Relaxed point defects in CoAlSi (F-43m)

Each is one defect in a periodic cell, named by the atoms that it adds and removes. Nearby atoms may have rearranged, and its site needn't be the most stable one. Unless it was free, the lattice is the bulk crystal's, which may come from another functional.

One Co vacancy (Al16Co15Si16), relaxed in r2SCAN:
47
Lattice="-5.4542 5.4542 -5.4542 5.4542 5.4542 -5.4542 5.4542 -5.4542 -5.4542" pbc="T T T"
Si 4.033 4.033 -12.128
Co 2.63 2.63 -10.702
Al 1.023 1.023 -9.885
Al 6.862 1.355 -9.553
Al 1.355 6.862 -9.553
Si 4.235 1.422 -9.487
Al 4.099 4.099 -9.501
Si 1.422 4.235 -9.487
Co 8.278 -0.206 -8.278
Co 2.63 0.206 -8.278
Co 0.206 2.63 -8.278
Co -0.206 8.278 -8.278
Co 5.66 2.824 -8.084
Co 2.824 5.66 -8.084
Al 1.355 -1.355 -6.862
Si 4.033 -1.22 -6.876
Si 6.876 1.22 -6.876
Al -1.355 1.355 -6.862
Si -1.22 4.033 -6.876
Si 4.006 4.006 -6.903
Si 1.22 6.876 -6.876
Al 6.81 -1.407 -6.81
Al 4.099 1.407 -6.81
Al 1.407 4.099 -6.81
Al -1.407 6.81 -6.81
Si 1.422 1.422 -6.674
Co 2.824 -2.824 -5.66
Co -2.824 2.824 -5.66
Co 0 0 -5.454
Co 5.454 0 -5.454
Co 0 5.454 -5.454
Co 2.824 2.824 -5.248
Al 4.431 4.431 -4.431
Si 1.422 -1.422 -4.235
Si -1.422 1.422 -4.235
Al 4.099 -1.407 -4.099
Al -1.407 4.099 -4.099
Si 4.006 -4.006 -4.006
Si 4.033 1.22 -4.033
Al 1.355 1.355 -4.047
Si -4.006 4.006 -4.006
Si 1.22 4.033 -4.033
Co 2.63 -0.206 -2.63
Co -0.206 2.63 -2.63
Si 1.448 1.448 -1.448
Al 1.023 -1.023 -1.023
Al -1.023 1.023 -1.023

One Al vacancy (Al15Co16Si16), relaxed in r2SCAN:
47
Lattice="-5.4542 5.4542 -5.4542 5.4542 5.4542 -5.4542 5.4542 -5.4542 -5.4542" pbc="T T T"
Co 5.439 2.754 -13.621
Co 2.754 5.439 -13.621
Si 4.211 4.211 -12.392
Al 4 1.504 -12.182
Al 1.504 4 -12.182
Co 5.439 5.439 -10.935
Co 0.481 0.481 -10.428
Co 2.246 2.246 -10.428
Al 4 4 -9.685
Si 4.175 1.364 -9.545
Al 6.818 1.364 -9.545
Si 9.46 1.364 -9.545
Si 1.364 4.175 -9.545
Al 1.364 6.818 -9.545
Si 1.364 9.46 -9.545
Al 4 -1.273 -9.404
Al -1.273 4 -9.404
Co 2.246 0.481 -8.662
Co 0.481 2.246 -8.662
Co 5.439 -2.712 -8.155
Co 5.428 2.742 -8.167
Co -2.712 5.439 -8.155
Co 2.742 5.428 -8.167
Al 1.504 -1.273 -6.908
Al 4 1.223 -6.908
Al -1.273 1.504 -6.908
Al 1.223 4 -6.908
Si 3.971 3.971 -6.938
Si 6.818 1.364 -6.818
Si 1.364 6.818 -6.818
Si 4.211 -1.484 -6.698
Si 1.364 1.364 -6.733
Si -1.484 4.211 -6.698
Al 6.677 4.181 -6.727
Al 4.181 6.677 -6.727
Co 2.754 -2.712 -5.469
Co 5.439 -0.027 -5.469
Co 2.742 2.742 -5.481
Co -2.712 2.754 -5.469
Co -0.027 5.439 -5.469
Al 4.181 4.181 -4.231
Si 1.364 -1.364 -4.091
Si -1.364 1.364 -4.091
Al 1.364 1.364 -4.091
Si 4.091 1.364 -4.091
Si 1.364 4.091 -4.091
Si 1.364 1.364 -1.448

One Si vacancy (Al16Co16Si15), relaxed in r2SCAN:
47
Lattice="-5.4542 5.4542 -5.4542 5.4542 5.4542 -5.4542 5.4542 -5.4542 -5.4542" pbc="T T T"
Si 6.763 1.458 -12.275
Si 4.023 4.09 -12.272
Al 6.76 4.09 -12.272
Al 4.135 1.266 -12.134
Co 2.675 2.693 -10.893
Co 8.13 2.712 -10.874
Co 5.375 5.48 -10.9
Co 2.714 8.16 -10.888
Co -0.01 0.06 -10.848
Al 6.626 1.229 -9.679
Si 9.378 1.248 -9.66
Al 4.135 -1.226 -9.642
Si 1.309 4.094 -9.639
Si 6.763 -1.367 -9.45
Si 6.761 4.116 -9.543
Al 3.954 4.197 -9.485
Si -1.317 6.724 -9.451
Al 1.431 6.739 -9.466
Si 1.307 9.519 -9.546
Al 1.172 1.497 -9.41
Si 3.924 1.478 -9.43
Al -1.319 3.953 -9.447
Co 2.675 0.015 -8.215
Co 8.13 0.034 -8.196
Co 5.444 2.666 -8.242
Co -0.079 8.155 -8.19
Co 0.437 3.211 -7.697
Co 2.164 5.011 -7.738
Al -1.319 1.46 -6.955
Al 3.954 6.758 -6.924
Si 4.023 -1.364 -6.818
Al 6.76 -1.364 -6.818
Si 1.309 1.269 -6.814
Si 6.761 1.365 -6.792
Si -1.491 4.09 -6.818
Al 4.143 4.09 -6.818
Al 6.799 4.09 -6.818
Al 3.954 1.423 -6.711
Co 2.164 3.17 -5.897
Co 0.437 4.97 -5.938
Co 5.375 0.008 -5.428
Al 1.431 1.441 -4.169
Si -1.317 1.457 -4.184
Al 3.954 3.984 -4.15
Co -0.079 2.718 -2.752
Co 2.714 0.02 -2.748
Si 1.307 1.362 -1.389
